Relaxed structures: P4/nmm SnO(001) on I41/a BaWO4(001)

2 cells of SnO(001) on 1 of BaWO4(001), with [1-10] along [100]; the film is strained by +4.5% and +4.5% in the plane and −1.3% along its normal. The learned potential PET-MAD placed the film on the substrate, for up to three pairs of terminations. DFT then relaxed up to 6 Å on each side of the interface, with the rest of the substrate held and the rest of the film rigid, and the same atoms of each slab alone.

The strained slab of P4/nmm SnO(001) alone (20 O and 20 Sn atoms), relaxed in r2SCAN+rVV10:
40
Lattice="5.609 0 0 0 5.609 0 0 0 34.56" pbc="T T F"
Sn 4.169 1.376 6.748
Sn 1.365 4.18 6.748
O 2.768 2.779 7.848
O 5.572 2.778 7.846
O 2.767 5.582 7.846
O 5.573 5.583 7.848
Sn 1.366 1.377 8.944
Sn 4.17 4.18 8.944
Sn 4.167 1.372 11.471
Sn 1.362 4.176 11.471
O 2.764 2.773 12.571
O 5.568 2.772 12.569
O 2.763 5.577 12.569
O 5.569 5.577 12.571
Sn 1.361 1.372 13.668
Sn 4.165 4.176 13.668
Sn 4.167 1.372 16.181
Sn 1.362 4.176 16.181
O 2.764 2.773 17.281
O 5.568 2.772 17.279
O 2.763 5.577 17.279
O 5.569 5.577 17.281
Sn 1.361 1.372 18.378
Sn 4.165 4.176 18.378
Sn 4.167 1.372 20.891
Sn 1.362 4.176 20.891
O 2.764 2.773 21.991
O 5.568 2.772 21.99
O 2.763 5.577 21.99
O 5.569 5.577 21.991
Sn 1.361 1.372 23.088
Sn 4.165 4.176 23.088
Sn 4.177 1.383 25.733
Sn 1.373 4.187 25.733
O 2.773 2.784 26.835
O 5.577 2.784 26.834
O 2.772 5.588 26.834
O 5.578 5.588 26.835
Sn 1.373 1.383 27.934
Sn 4.177 4.188 27.934
